Relaxed surfaces of Ru7TaTi6 (R-3)

Miller indices refer to the conventional cell with roughly a = 11.5 Å, c = 5.3 Å. A slab's termination, or an adsorbate's site, needn't be the most stable one. Unless it was free, the lattice is the bulk crystal's, which may come from another functional.

A (12-32) slab (35 Ru, 5 Ta and 30 Ti atoms), relaxed in r2SCAN:
70
Lattice="7.5445 0 0 -2.5184 12.4466 0 0 0 25.4901" pbc="T T F"
Ru 0.113 4.985 7.693
Ti 2.597 11.122 7.65
Ti 3.922 1.582 7.849
Ru -1.2 7.842 7.998
Ti 2.51 4.385 8.114
Ta 1.236 7.165 8.345
Ru 4.98 10.555 8.321
Ru 6.196 0.814 8.509
Ru 4.913 3.623 8.744
Ti -0.095 9.911 8.678
Ti 1.194 0.245 8.958
Ru 3.64 6.432 9.096
Ti -0.006 3.025 9.166
Ru 2.404 9.309 9.347
Ti 6.237 5.831 9.54
Ru 1.212 12.066 9.6
Ru 2.481 2.409 9.911
Ti 4.959 8.618 9.887
Ru 1.232 5.203 10.275
Ti 3.786 11.413 10.292
Ta 5.048 1.785 10.578
Ru -0.014 7.991 10.576
Ti 3.761 4.582 10.855
Ru -1.249 10.806 10.893
Ru 0.027 1.143 11.191
Ti 2.509 7.357 11.165
Ru 6.301 3.94 11.499
Ti 1.256 10.17 11.49
Ti 2.5 0.502 11.81
Ru 5.031 6.723 11.819
Ti 1.232 3.293 12.08
Ru 3.761 9.526 12.142
Ti -0.014 6.079 12.406
Ru 2.505 12.323 12.453
Ru 3.767 2.67 12.745
Ta -1.264 8.894 12.745
Ru 2.51 5.465 13.037
Ti 5.03 11.709 13.084
Ru 1.254 8.262 13.348
Ti 6.302 2.047 13.41
Ti 5.034 4.839 13.681
Ru -0.016 11.064 13.671
Ru 1.233 1.401 13.991
Ti 3.76 7.618 14
Ru -0.038 4.198 14.299
Ti 2.507 10.43 14.325
Ti 3.773 0.759 14.635
Ru -1.28 6.981 14.597
Ta 2.486 3.556 14.912
Ru 5.029 9.796 14.914
Ru 6.303 0.138 15.215
Ti 1.23 6.374 15.198
Ru 5.053 2.932 15.58
Ti 0.057 9.169 15.603
Ru 3.804 5.721 15.89
Ti -1.221 11.956 15.95
Ru 2.612 8.479 16.143
Ti -0.004 2.316 16.324
Ru 1.376 11.355 16.394
Ti 6.34 5.096 16.532
Ru 2.621 1.717 16.746
Ti 5.111 7.876 16.812
Ru 1.338 4.526 16.981
Ta 3.78 10.622 17.145
Ru 0.035 7.232 17.17
Ti 5.024 0.956 17.377
Ru -1.329 9.945 17.492
Ti 3.612 3.758 17.641
Ru 7.421 0.356 17.797
Ti 2.419 6.665 17.84

A (40-41) slab (35 Ru, 5 Ta and 30 Ti atoms), relaxed in r2SCAN with the first 26 atoms held:
70
Lattice="9.7427 0 0 2.9293 9.2919 0 0 0 26.0338" pbc="T T F"
Ru 6.822 5.002 10.995
Ti 3.894 0.803 11.152
Ru 3.898 5.928 11.315
Ti 0.972 1.736 11.467
Ru 10.726 6.842 11.645
Ti 7.806 2.648 11.804
Ru 7.793 7.761 11.97
Ta 4.871 3.572 12.125
Ru 4.879 8.675 12.281
Ti 1.937 4.496 12.447
Ru 8.76 0.302 12.606
Ti 8.771 5.408 12.784
Ru 5.845 1.216 12.935
Ti 5.848 6.341 13.099
Ru 2.921 2.142 13.255
Ti 2.923 7.235 13.412
Ru 9.74 3.068 13.575
Ti 9.744 8.168 13.727
Ru 6.825 3.982 13.905
Ti 6.835 9.08 14.064
Ru 3.893 4.901 14.23
Ta 0.971 0.712 14.385
Ru 10.721 5.815 14.541
Ti 7.779 1.636 14.707
Ru 7.789 6.734 14.866
Ti 4.87 2.548 15.044
Ru 2.938 4.1 7.713
Ta 3.006 9.229 7.754
Ti 6.758 0.791 8.043
Ru 9.728 5.058 7.984
Ti 3.785 1.853 8.282
Ru 6.732 5.987 8.294
Ti 0.953 2.854 8.55
Ru 3.856 7.063 8.54
Ru 10.753 8.022 8.777
Ti 7.797 3.752 8.852
Ti 4.88 4.586 9.127
Ru 7.833 8.944 9.116
Ru 1.93 0.488 9.39
Ti 1.957 5.54 9.47
Ru 8.764 1.351 9.674
Ta 8.753 6.501 9.777
Ru 5.848 2.274 10.004
Ti 5.834 7.371 10.106
Ru 2.907 3.162 10.38
Ti 2.926 8.251 10.527
Ru 9.727 4.079 10.69
Ti 9.741 9.201 10.845
Ru 4.883 7.65 15.177
Ti 1.958 3.487 15.348
Ru 11.712 8.566 15.502
Ti 8.758 4.386 15.667
Ru 5.856 0.172 15.869
Ti 5.843 5.255 16.049
Ru 2.938 1.092 16.192
Ti 2.936 6.182 16.396
Ru 9.74 2 16.524
Ru 6.864 2.839 16.813
Ta 9.715 7.105 16.754
Ti 6.811 8.005 17.007
Ru 3.875 3.726 17.098
Ti 3.94 8.878 17.338
Ru 10.668 4.63 17.402
Ti 7.879 0.508 17.571
Ru 7.796 5.63 17.578
Ti 4.941 1.667 17.819
Ru 4.938 6.65 17.848
Ti 1.986 2.591 18.145
Ru 11.715 7.587 18.189
Ti 8.717 3.431 18.426
